Relaxed surfaces of Al3Y4Cr3F30 (R-3)

Miller indices refer to the conventional cell with roughly a = 5.2 Å, c = 69.0 Å. A slab's termination, or an adsorbate's site, needn't be the most stable one. Unless it was free, the lattice is the bulk crystal's, which may come from another functional.

A (1 0 -1 10) slab (6 Al, 6 Cr, 60 F and 8 Y atoms, net moment 6 μB), relaxed in r2SCAN with the first 14 atoms held:
80
Lattice="5.2301 0 0 0 27.599 0 0 0 23.3028" pbc="T T F"
F 3.652 15.351 10.192
F 4.299 18.004 10.247
F 0.579 5.407 11.442
F 0.575 11.022 11.448
F 0.585 21.908 11.475
F 0.571 27.46 11.463
F 2.082 13.735 11.595
F 0.534 16.341 11.707
F 2.044 2.617 11.84
F 2.03 8.169 11.827
F 2.04 19.055 11.855
F 2.036 24.67 11.861
F 3.546 12.073 13.055
F 4.193 14.725 13.11
F 3.242 2.741 7.647
F 3.377 8.367 7.705
F 3.363 19.123 7.734
F 3.236 24.887 7.66
F 3.086 13.977 7.973
F 0.829 9.709 9.124
F 1.178 23.046 9.138
F 1.088 1.041 9.155
F 0.781 4.18 9.157
F 1.102 6.644 9.157
F 0.754 26.179 9.212
F 1.46 12.283 9.272
F 1.414 17.408 9.338
F 0.821 20.598 9.253
Y 2.455 2.76 9.449
F 0.959 14.865 9.422
Y 2.509 8.341 9.475
Y 2.575 19.244 9.537
Y 2.479 24.804 9.473
Cr 2.576 13.827 9.658
Cr 5.183 11.234 9.761
Al 5.156 5.546 9.878
Al 5.203 22.02 9.893
Al 5.137 27.569 9.902
F 3.71 4.532 9.954
F 3.655 10.162 10.05
Cr 5.22 16.382 9.968
F 3.729 21.07 9.975
F 4.162 23.451 10.035
F 3.691 26.568 10.038
F 4.068 1.368 10.068
F 4.086 6.929 10.112
F 4.124 12.755 10.089
F 3.777 1.11 13.235
F 3.721 17.322 13.214
F 3.759 23.147 13.19
F 4.154 3.509 13.265
F 3.683 6.626 13.268
F 4.116 9.007 13.328
Cr 2.625 13.694 13.335
F 4.19 19.915 13.253
F 4.136 25.545 13.349
Al 2.708 2.507 13.401
Al 2.642 8.057 13.41
Al 2.69 24.531 13.425
Cr 2.662 18.842 13.542
Cr 0.039 16.25 13.645
Y 0.136 5.272 13.83
Y 0.04 10.832 13.765
Y 0.106 21.736 13.827
F 1.656 15.212 13.881
Y 0.16 27.317 13.854
F 1.794 9.479 14.05
F 1.201 12.669 13.965
F 1.155 17.794 14.031
F 1.527 1.437 14.148
F 1.861 3.898 14.091
F 1.513 23.433 14.146
F 1.834 25.897 14.146
F 1.437 7.031 14.165
F 1.786 20.367 14.178
F 4.76 16.1 15.33
F 4.609 5.19 15.642
F 4.482 10.954 15.569
F 4.468 21.71 15.598
F 4.603 27.336 15.656

A (1 0 -1 10) slab (6 Al, 6 Cr, 60 F and 8 Y atoms, net moment 6 μB), relaxed in r2SCAN with the first 45 atoms held:
80
Lattice="5.2301 0 0 0 27.599 0 0 0 23.3028" pbc="T T F"
F 3.242 2.741 6.397
F 3.236 24.887 6.41
F 3.377 8.367 6.455
F 3.363 19.123 6.484
F 3.086 13.977 6.723
F 1.088 1.041 7.905
F 0.781 4.18 7.907
F 1.102 6.644 7.907
F 0.829 9.709 7.874
F 1.178 23.046 7.888
F 1.46 12.283 8.022
F 0.821 20.598 8.003
F 0.754 26.179 7.962
F 1.414 17.408 8.088
Y 2.455 2.76 8.199
Y 2.509 8.341 8.225
F 0.959 14.865 8.172
Y 2.479 24.804 8.223
Y 2.575 19.244 8.287
Cr 2.576 13.827 8.408
Cr 5.183 11.234 8.511
Al 5.156 5.546 8.628
Al 5.203 22.02 8.643
F 3.71 4.532 8.704
Cr 5.22 16.382 8.718
F 3.729 21.07 8.725
Al 5.137 27.569 8.652
F 4.068 1.368 8.818
F 3.655 10.162 8.8
F 4.124 12.755 8.839
F 4.162 23.451 8.785
F 3.691 26.568 8.788
F 4.086 6.929 8.862
F 3.652 15.351 8.942
F 4.299 18.004 8.997
F 0.579 5.407 10.192
F 0.575 11.022 10.198
F 0.585 21.908 10.225
F 0.571 27.46 10.213
F 2.082 13.735 10.345
F 0.534 16.341 10.457
F 2.044 2.617 10.59
F 2.03 8.169 10.577
F 2.04 19.055 10.605
F 2.036 24.67 10.611
F 3.712 12.138 11.82
F 4.301 14.681 11.882
F 3.771 23.145 11.945
F 3.795 1.106 11.962
F 4.172 3.505 12.018
F 3.736 6.627 11.98
F 4.159 9.013 12.033
F 3.754 17.307 11.998
F 4.214 19.91 11.974
Al 2.726 2.501 12.145
Al 2.692 8.048 12.142
Cr 2.7 13.697 12.07
F 4.142 25.546 12.095
Al 2.698 24.527 12.173
Cr 2.69 18.839 12.284
Cr 0.091 16.24 12.405
Y 0.116 10.813 12.529
Y 0.168 5.268 12.577
F 1.718 15.21 12.614
Y 0.123 21.726 12.574
Y 0.172 27.314 12.602
F 1.322 12.626 12.726
F 1.881 3.886 12.848
F 1.86 9.459 12.818
F 1.19 17.794 12.789
F 1.552 1.424 12.895
F 1.497 7.008 12.901
F 1.814 20.368 12.914
F 1.523 23.429 12.895
F 1.843 25.891 12.898
F 4.834 16.074 14.095
F 4.53 10.896 14.322
F 4.486 21.679 14.344
F 4.62 5.229 14.382
F 4.607 27.357 14.399

A (1 0 -1 10) slab with CO added as an adsorbate (6 Al, 1 C, 6 Cr, 60 F, 1 O and 8 Y atoms, net moment 6 μB), relaxed in r2SCAN with the first 45 atoms held:
82
Lattice="5.2301 0 0 0 27.599 0 0 0 23.3028" pbc="T T F"
F 3.242 2.741 6.397
F 3.236 24.887 6.41
F 3.377 8.367 6.455
F 3.363 19.123 6.484
F 3.086 13.977 6.723
F 1.088 1.041 7.905
F 0.781 4.18 7.907
F 1.102 6.644 7.907
F 0.829 9.709 7.874
F 1.178 23.046 7.888
F 1.46 12.283 8.022
F 0.821 20.598 8.003
F 0.754 26.179 7.962
F 1.414 17.408 8.088
Y 2.455 2.76 8.199
Y 2.509 8.341 8.225
F 0.959 14.865 8.172
Y 2.479 24.804 8.223
Y 2.575 19.244 8.287
Cr 2.576 13.827 8.408
Cr 5.183 11.234 8.511
Al 5.156 5.546 8.628
Al 5.203 22.02 8.643
F 3.71 4.532 8.704
Cr 5.22 16.382 8.718
F 3.729 21.07 8.725
Al 5.137 27.569 8.652
F 4.068 1.368 8.818
F 3.655 10.162 8.8
F 4.124 12.755 8.839
F 4.162 23.451 8.785
F 3.691 26.568 8.788
F 4.086 6.929 8.862
F 3.652 15.351 8.942
F 4.299 18.004 8.997
F 0.579 5.407 10.192
F 0.575 11.022 10.198
F 0.585 21.908 10.225
F 0.571 27.46 10.213
F 2.082 13.735 10.345
F 0.534 16.341 10.457
F 2.044 2.617 10.59
F 2.03 8.169 10.577
F 2.04 19.055 10.605
F 2.036 24.67 10.611
F 3.698 12.174 11.848
F 4.242 19.911 11.813
F 4.288 14.71 11.923
F 3.734 17.301 11.881
F 3.79 1.129 11.992
F 4.149 3.531 12.014
F 3.737 6.655 12.002
F 4.142 9.045 12.028
Al 2.682 8.07 12.146
Cr 2.679 13.736 12.079
F 3.75 23.167 12.11
F 4.099 25.577 12.05
Al 2.71 2.514 12.151
Al 2.66 24.543 12.19
Cr 2.741 18.86 12.312
Cr 0.071 16.298 12.379
Y 0.104 10.841 12.527
Y 0.11 21.68 12.528
Y 0.159 5.283 12.579
F 1.689 15.245 12.637
Y 0.151 27.315 12.595
F 1.302 12.659 12.731
F 1.842 9.477 12.816
F 1.158 17.857 12.756
F 1.879 20.463 12.824
F 1.531 1.429 12.887
F 1.862 3.891 12.857
F 1.489 7.024 12.903
F 1.44 23.454 12.87
F 1.824 25.905 12.925
F 4.77 16.232 14.077
F 4.543 10.896 14.334
F 4.545 21.263 14.31
F 4.624 5.223 14.39
C 3.374 18.693 14.366
F 4.599 27.301 14.402
O 3.576 18.629 15.463

A (1 0 -1 10) slab with CO added as an adsorbate (6 Al, 1 C, 6 Cr, 60 F, 1 O and 8 Y atoms, net moment 6 μB), relaxed in r2SCAN with the first 45 atoms held:
82
Lattice="5.2301 0 0 0 27.599 0 0 0 23.3028" pbc="T T F"
F 3.242 2.741 6.397
F 3.236 24.887 6.41
F 3.377 8.367 6.455
F 3.363 19.123 6.484
F 3.086 13.977 6.723
F 1.088 1.041 7.905
F 0.781 4.18 7.907
F 1.102 6.644 7.907
F 0.829 9.709 7.874
F 1.178 23.046 7.888
F 1.46 12.283 8.022
F 0.821 20.598 8.003
F 0.754 26.179 7.962
F 1.414 17.408 8.088
Y 2.455 2.76 8.199
Y 2.509 8.341 8.225
F 0.959 14.865 8.172
Y 2.479 24.804 8.223
Y 2.575 19.244 8.287
Cr 2.576 13.827 8.408
Cr 5.183 11.234 8.511
Al 5.156 5.546 8.628
Al 5.203 22.02 8.643
F 3.71 4.532 8.704
Cr 5.22 16.382 8.718
F 3.729 21.07 8.725
Al 5.137 27.569 8.652
F 4.068 1.368 8.818
F 3.655 10.162 8.8
F 4.124 12.755 8.839
F 4.162 23.451 8.785
F 3.691 26.568 8.788
F 4.086 6.929 8.862
F 3.652 15.351 8.942
F 4.299 18.004 8.997
F 0.579 5.407 10.192
F 0.575 11.022 10.198
F 0.585 21.908 10.225
F 0.571 27.46 10.213
F 2.082 13.735 10.345
F 0.534 16.341 10.457
F 2.044 2.617 10.59
F 2.03 8.169 10.577
F 2.04 19.055 10.605
F 2.036 24.67 10.611
F 3.494 15.59 11.243
F 4.643 19.887 11.167
F 2.521 21.327 11.678
F 4.279 13.031 11.788
F 4.092 25.695 11.852
F 4.02 3.801 11.961
F 3.884 9.579 12.043
F 3.978 1.357 12.108
F 4.022 7.129 12.064
Cr 2.725 14.055 12.057
Cr 3.05 19.594 12.114
Al 2.725 2.602 12.155
Al 2.68 8.288 12.152
Al 2.768 24.532 12.176
Cr 4.851 16.229 12.328
Y 0.378 21.537 12.36
F 4.043 23.312 12.396
Y 0.142 11.195 12.506
F 1.052 14.951 12.505
F 3.713 17.755 12.535
Y 0.176 5.441 12.566
Y 0.212 27.314 12.567
F 1.556 9.494 12.804
F 1.913 12.507 12.766
F 1.649 1.388 12.866
F 1.736 3.882 12.868
F 1.715 7.011 12.903
F 1.575 23.393 12.874
F 1.872 25.862 12.927
F 1.438 19.682 13.161
F 3.81 15.166 13.514
F 4.078 20.445 13.533
C 0.803 17.096 13.903
F 4.575 11.407 14.299
F 4.596 5.364 14.36
F 4.628 27.123 14.354
O 1.354 17.358 14.84

A (1 0 -1 10) slab with CO added as an adsorbate (6 Al, 1 C, 6 Cr, 60 F, 1 O and 8 Y atoms, net moment 6 μB), relaxed in r2SCAN with the first 45 atoms held:
82
Lattice="5.2301 0 0 0 27.599 0 0 0 23.3028" pbc="T T F"
F 3.242 2.741 6.397
F 3.236 24.887 6.41
F 3.377 8.367 6.455
F 3.363 19.123 6.484
F 3.086 13.977 6.723
F 1.088 1.041 7.905
F 0.781 4.18 7.907
F 1.102 6.644 7.907
F 0.829 9.709 7.874
F 1.178 23.046 7.888
F 1.46 12.283 8.022
F 0.821 20.598 8.003
F 0.754 26.179 7.962
F 1.414 17.408 8.088
Y 2.455 2.76 8.199
Y 2.509 8.341 8.225
F 0.959 14.865 8.172
Y 2.479 24.804 8.223
Y 2.575 19.244 8.287
Cr 2.576 13.827 8.408
Cr 5.183 11.234 8.511
Al 5.156 5.546 8.628
Al 5.203 22.02 8.643
F 3.71 4.532 8.704
Cr 5.22 16.382 8.718
F 3.729 21.07 8.725
Al 5.137 27.569 8.652
F 4.068 1.368 8.818
F 3.655 10.162 8.8
F 4.124 12.755 8.839
F 4.162 23.451 8.785
F 3.691 26.568 8.788
F 4.086 6.929 8.862
F 3.652 15.351 8.942
F 4.299 18.004 8.997
F 0.579 5.407 10.192
F 0.575 11.022 10.198
F 0.585 21.908 10.225
F 0.571 27.46 10.213
F 2.082 13.735 10.345
F 0.534 16.341 10.457
F 2.044 2.617 10.59
F 2.03 8.169 10.577
F 2.04 19.055 10.605
F 2.036 24.67 10.611
F 3.454 11.848 11.183
F 4.399 14.496 11.721
F 4.223 19.84 11.837
F 3.814 17.172 11.931
F 3.836 1.243 12.049
F 3.837 6.996 11.968
Cr 2.825 13.476 12.049
F 4.006 3.675 12.052
F 3.8 23.172 12.12
F 4.044 25.605 12.067
Al 2.649 2.55 12.174
Al 2.508 8.182 12.22
Al 2.651 24.502 12.191
Y 5.047 11.092 12.341
Cr 2.754 18.72 12.303
Cr 0.156 16.062 12.36
Y 0.122 21.597 12.523
Y 0.055 5.384 12.562
F 1.799 14.999 12.641
Y 0.129 27.305 12.6
F 3.721 9.339 12.714
F 1.277 9.422 12.657
F 1.39 12.417 12.698
F 1.684 3.887 12.838
F 1.227 17.642 12.758
F 1.464 23.367 12.844
F 1.537 1.4 12.897
F 1.826 20.284 12.87
F 1.758 25.833 12.94
F 1.564 6.957 12.997
F 3.891 12.585 13.471
F 4.852 15.906 14.047
C 3.452 18.539 14.332
F 4.524 21.272 14.307
F 4.474 5.423 14.356
F 4.596 27.342 14.414
O 3.745 18.455 15.407

A (1 0 -1 10) slab (6 Al, 6 Cr, 60 F and 8 Y atoms, net moment 6 μB), relaxed in r2SCAN with the first 45 atoms held:
80
Lattice="5.2301 0 0 0 27.599 0 0 0 23.3028" pbc="T T F"
F 3.242 2.741 6.397
F 3.236 24.887 6.41
F 3.377 8.367 6.455
F 3.363 19.123 6.484
F 3.086 13.977 6.723
F 1.088 1.041 7.905
F 0.781 4.18 7.907
F 1.102 6.644 7.907
F 0.829 9.709 7.874
F 1.178 23.046 7.888
F 1.46 12.283 8.022
F 0.821 20.598 8.003
F 0.754 26.179 7.962
F 1.414 17.408 8.088
Y 2.455 2.76 8.199
Y 2.509 8.341 8.225
F 0.959 14.865 8.172
Y 2.479 24.804 8.223
Y 2.575 19.244 8.287
Cr 2.576 13.827 8.408
Cr 5.183 11.234 8.511
Al 5.156 5.546 8.628
Al 5.203 22.02 8.643
F 3.71 4.532 8.704
Cr 5.22 16.382 8.718
F 3.729 21.07 8.725
Al 5.137 27.569 8.652
F 4.068 1.368 8.818
F 3.655 10.162 8.8
F 4.124 12.755 8.839
F 4.162 23.451 8.785
F 3.691 26.568 8.788
F 4.086 6.929 8.862
F 3.652 15.351 8.942
F 4.299 18.004 8.997
F 0.579 5.407 10.192
F 0.575 11.022 10.198
F 0.585 21.908 10.225
F 0.571 27.46 10.213
F 2.082 13.735 10.345
F 0.534 16.341 10.457
F 2.044 2.617 10.59
F 2.03 8.169 10.577
F 2.04 19.055 10.605
F 2.036 24.67 10.611
F 3.46 11.823 11.176
F 4.419 14.472 11.7
F 4.013 3.678 12.029
F 3.847 6.993 11.959
Cr 2.845 13.449 12.04
F 4.209 19.828 11.966
F 3.828 23.155 12
F 3.854 1.247 12.056
F 3.848 17.182 12.081
F 4.084 25.584 12.075
Al 2.662 2.548 12.17
Al 2.518 8.171 12.219
Al 2.689 24.491 12.176
Y 5.058 11.074 12.343
Cr 2.719 18.693 12.261
Cr 0.189 16.007 12.387
Y 0.063 5.376 12.561
F 1.842 14.981 12.625
Y 0.144 21.621 12.564
Y 0.15 27.3 12.606
F 3.726 9.331 12.72
F 1.285 9.41 12.661
F 1.399 12.407 12.687
F 1.697 3.884 12.84
F 1.271 17.587 12.782
F 1.554 1.399 12.896
F 1.796 20.201 12.92
F 1.535 23.347 12.857
F 1.786 25.829 12.914
F 1.575 6.946 12.996
F 3.899 12.57 13.461
F 4.935 15.749 14.063
F 4.467 5.417 14.348
F 4.526 21.598 14.344
F 4.613 27.33 14.416
